Relaxed structures: P3121 BiPO4(0001) on Fd-3m Si(111)

2 cells of BiPO4(0001) on 6 of Si(111), with [1-210] along [1-21]; the film is strained by −4.3% and −4.3% in the plane and +2.0% along its normal. The learned potential PET-MAD placed the film on the substrate, for up to three pairs of terminations. DFT then relaxed up to 6 Å on each side of the interface, with the rest of the substrate held and the rest of the film rigid, and the same atoms of each slab alone.

The interface (18 Bi, 6 H, 72 O, 18 P and 96 Si atoms), relaxed in r2SCAN+rVV10:
210
Lattice="0 6.6516 0 -11.5209 0 0 0 0 60.48" pbc="T T F"
H -11.509 0.006 7.508
H -7.669 0.006 7.508
H -3.829 0.006 7.508
H -9.589 3.332 7.508
H -5.749 3.332 7.508
H -1.909 3.332 7.508
Si -11.512 0.004 9.002
Si -7.672 0.004 9.002
Si -3.832 0.004 9.002
Si -9.592 3.33 9.002
Si -5.752 3.33 9.002
Si -1.911 3.33 9.002
Si -9.593 1.111 9.758
Si -5.753 1.111 9.758
Si -1.913 1.111 9.758
Si -11.513 4.437 9.758
Si -7.673 4.437 9.758
Si -3.833 4.437 9.758
Si -9.591 1.112 12.107
Si -5.751 1.112 12.107
Si -1.911 1.112 12.107
Si -11.512 4.438 12.107
Si -7.671 4.438 12.107
Si -3.831 4.438 12.107
Si -11.511 2.22 12.887
Si -7.671 2.22 12.887
Si -3.831 2.22 12.887
Si -9.591 5.546 12.887
Si -5.751 5.546 12.887
Si -1.911 5.546 12.887
Si -7.681 2.217 15.234
Si -3.84 2.217 15.234
Si 0 2.217 15.234
Si -9.601 5.543 15.234
Si -5.76 5.543 15.234
Si -1.92 5.543 15.234
Si -7.681 0 16.017
Si -3.84 0 16.017
Si 0 0 16.017
Si -9.601 3.326 16.017
Si -5.76 3.326 16.017
Si -1.92 3.326 16.017
Si -7.681 0 18.369
Si -3.84 0 18.369
Si 0 0 18.369
Si -9.601 3.326 18.369
Si -5.76 3.326 18.369
Si -1.92 3.326 18.369
Si -9.601 1.109 19.153
Si -5.76 1.109 19.153
Si -1.92 1.109 19.153
Si -7.681 4.434 19.153
Si -3.84 4.434 19.153
Si 0 4.434 19.153
Si -9.601 1.109 21.505
Si -5.76 1.109 21.505
Si -1.92 1.109 21.505
Si -7.681 4.434 21.505
Si -3.84 4.434 21.505
Si 0 4.434 21.505
Si -7.681 2.217 22.289
Si -3.84 2.217 22.289
Si 0 2.217 22.289
Si -9.601 5.543 22.289
Si -5.76 5.543 22.289
Si -1.92 5.543 22.289
Si -7.681 2.217 24.64
Si -3.84 2.217 24.64
Si 0 2.217 24.64
Si -9.601 5.543 24.64
Si -5.76 5.543 24.64
Si -1.92 5.543 24.64
Si -7.681 0 25.424
Si -3.84 0 25.424
Si 0 0 25.424
Si -9.601 3.326 25.424
Si -5.76 3.326 25.424
Si -1.92 3.326 25.424
Si -3.884 6.649 27.74
Si -0.006 0.027 27.781
Si -9.55 3.301 27.784
Si -1.956 3.346 27.758
Si -5.765 3.353 27.813
Si -7.71 6.645 27.813
Si -11.503 4.414 28.395
Si -5.774 1.117 28.539
Si -1.984 1.114 28.472
Si -3.837 4.48 28.598
Si -9.62 1.105 28.672
Si -7.677 4.446 28.684
Si -11.418 4.246 30.675
Si -1.816 0.914 30.761
Si -5.726 1.069 30.872
Si -3.8 4.618 30.957
Si -9.625 1.028 31.095
Si -7.568 4.44 31.108
Si -1.648 5.42 31.543
Si -0.082 2.163 31.642
Si -7.631 2.138 31.701
Si -9.647 5.392 31.688
Si -4.174 2.536 31.856
Si -5.678 5.651 31.992
O -5.172 3.044 33.182
O -1.138 5.411 33.185
O -10.123 5.2 33.327
Bi -2.239 1.648 33.358
O -7.399 1.963 33.382
P -11.417 5.636 34.1
P -6.163 2.447 34.219
O -11.311 0.427 34.518
O -5.519 1.34 35.029
Bi -5.436 5.548 35.013
O -6.546 3.581 35.146
O -7.546 6.047 35.232
O -0.056 4.754 35.318
O -3.32 4.105 35.351
Bi -10.775 2.385 35.476
O -1.524 2.358 35.714
O -8.832 1.449 35.79
P -8.33 0.105 36.328
P -2.568 3.303 36.377
O -9.442 5.839 36.837
O -3.469 2.408 37.26
O -11.165 1.34 37.476
Bi -5.605 2.179 37.527
O -1.827 4.137 37.471
Bi -11.502 5.586 37.549
O -7.445 0.435 37.554
O -5.464 4.524 37.561
O -4.689 0.188 37.718
O -10.481 3.608 37.74
P -5.007 5.598 38.547
P -10.746 2.341 38.583
O -9.525 1.904 39.378
O -3.765 5.23 39.378
O -0.322 2.502 39.64
O -6.082 5.828 39.64
Bi -8.276 0.121 39.662
O -4.695 2.479 39.696
Bi -2.515 3.447 39.662
O -10.455 5.804 39.696
O -7.018 1.907 39.952
O -1.258 5.233 39.952
P -5.788 2.296 40.762
P -0.027 5.621 40.762
O -0.31 0.218 41.589
O -6.07 3.543 41.589
O -5.366 1.261 41.819
O -11.127 4.587 41.819
O -9 0.778 41.889
Bi -10.914 2.209 41.867
O -3.24 4.104 41.889
Bi -5.153 5.535 41.867
O -1.559 2.411 42.133
O -7.319 5.737 42.133
P -2.513 3.269 42.953
P -8.273 6.595 42.953
O -3.454 2.414 43.793
O -9.214 5.74 43.793
O -7.565 0.814 44.003
Bi -5.631 2.208 44.044
O -1.804 4.14 44.003
Bi -11.392 5.533 44.044
O -11.178 1.259 44.091
O -5.417 4.585 44.091
O -4.723 0.216 44.307
O -10.483 3.542 44.307
P -10.756 2.298 45.143
P -4.995 5.624 45.143
O -9.525 1.904 45.949
O -3.765 5.23 45.949
Bi -8.276 0.121 46.233
O -0.322 2.502 46.21
Bi -2.515 3.447 46.233
O -6.082 5.828 46.21
O -4.695 2.479 46.266
O -10.455 5.804 46.266
O -7.018 1.907 46.522
O -1.258 5.233 46.522
P -5.814 2.387 47.331
P -0.061 5.753 47.321
O -6.219 3.719 47.904
O -0.364 0.424 48.032
Bi -10.811 2.36 48.335
O -9.021 0.899 48.478
O -5.407 1.497 48.546
O -1.462 2.72 48.542
O -3.529 3.916 48.471
O -11.156 4.828 48.522
Bi -5.218 5.511 48.453
O -7.473 5.778 48.498
P -8.253 0.017 49.446
P -2.495 3.361 49.474
O -1.979 4.514 50.338
O -11.022 1.743 50.434
O -3.12 2.292 50.382
O -5.916 4.686 50.422
O -9.242 5.918 50.416
O -7.385 0.765 50.471
Bi -0.18 5.62 50.567
Bi -5.201 2.101 50.793
O -4.572 0.011 51.147
O -10.842 3.963 51.647
P -5.341 5.397 51.71
P -10.652 2.412 51.81
O -9.078 2.225 51.949
Bi -8.482 0.155 52.356
O -4.525 4.372 52.426
O -6.517 5.95 52.602
O -11.351 1.7 52.932

The strained slab of P3121 BiPO4(0001) alone (18 Bi, 72 O and 18 P atoms), relaxed in r2SCAN+rVV10:
108
Lattice="0 6.6516 0 -11.5209 0 0 0 0 33.6" pbc="T T F"
O -0.227 5.346 6.815
O -6.127 1.019 7.23
Bi -2.005 2.194 7.239
O -4.042 2.431 7.566
O -2.035 0.18 7.83
O -11.287 1.054 7.869
P -0.54 6.277 7.918
P -5.374 1.859 8.183
O -6.039 3.099 8.859
Bi -5.329 5.33 8.983
Bi -10.448 2.424 9.316
O -1.488 2.72 9.27
O -0.248 5.67 9.296
O -5.001 0.969 9.446
O -8.766 1.156 9.384
O -3.131 4.603 9.41
O -7.47 5.654 9.375
P -2.451 3.544 10.229
P -8.221 6.644 10.248
O -3.368 2.598 10.995
O -9.323 5.94 11.029
O -11.061 1.489 11.245
O -5.32 4.856 11.235
Bi -5.518 2.163 11.324
O -7.319 0.592 11.358
O -1.54 4.06 11.36
Bi -11.472 5.718 11.476
O -10.321 3.714 11.715
O -4.435 0.424 11.923
P -4.87 5.728 12.443
P -10.63 2.414 12.455
O -9.435 1.875 13.249
O -3.675 5.201 13.249
Bi -8.186 0.093 13.533
O -0.232 2.474 13.511
Bi -2.425 3.419 13.533
O -5.992 5.799 13.511
O -4.605 2.45 13.567
O -10.365 5.776 13.567
O -6.928 1.879 13.823
O -1.168 5.205 13.823
P -5.698 2.267 14.633
P -11.458 5.593 14.633
O -0.22 0.189 15.46
O -5.98 3.515 15.46
O -5.276 1.233 15.69
Bi -10.824 2.181 15.737
O -11.037 4.559 15.69
Bi -5.063 5.507 15.737
O -8.91 0.75 15.759
O -3.15 4.075 15.759
O -1.468 2.383 16.003
O -7.229 5.709 16.003
P -2.423 3.24 16.824
P -8.183 6.566 16.824
O -3.364 2.385 17.663
O -9.124 5.711 17.663
O -7.475 0.786 17.873
Bi -5.541 2.179 17.915
O -1.714 4.112 17.873
Bi -11.302 5.505 17.915
O -11.088 1.231 17.962
O -5.327 4.556 17.962
O -4.633 0.187 18.178
O -10.393 3.513 18.178
P -10.666 2.27 19.014
P -4.905 5.595 19.014
O -9.435 1.875 19.819
O -3.675 5.201 19.819
Bi -8.186 0.093 20.103
O -4.605 2.45 20.137
O -0.232 2.474 20.081
Bi -2.425 3.419 20.103
O -10.365 5.776 20.137
O -5.992 5.799 20.081
O -6.928 1.879 20.393
O -1.168 5.205 20.393
P -5.724 2.359 21.202
P -11.492 5.725 21.192
O -6.129 3.69 21.775
O -0.274 0.396 21.903
Bi -10.721 2.331 22.205
O -8.931 0.871 22.349
O -3.439 3.887 22.342
Bi -5.128 5.482 22.323
O -5.317 1.469 22.417
O -1.372 2.692 22.413
O -11.066 4.8 22.392
O -7.383 5.749 22.369
P -2.405 3.332 23.345
P -8.163 6.64 23.317
O -1.889 4.486 24.209
O -7.295 0.737 24.341
O -10.932 1.715 24.305
O -3.03 2.263 24.253
O -5.826 4.657 24.293
O -9.152 5.889 24.287
Bi -0.09 5.592 24.438
Bi -5.111 2.072 24.664
O -4.482 6.634 25.018
O -10.752 3.934 25.517
P -5.251 5.368 25.581
P -10.562 2.384 25.681
O -8.988 2.196 25.82
Bi -8.392 0.127 26.227
O -4.435 4.343 26.297
O -6.427 5.922 26.473
O -11.261 1.671 26.802
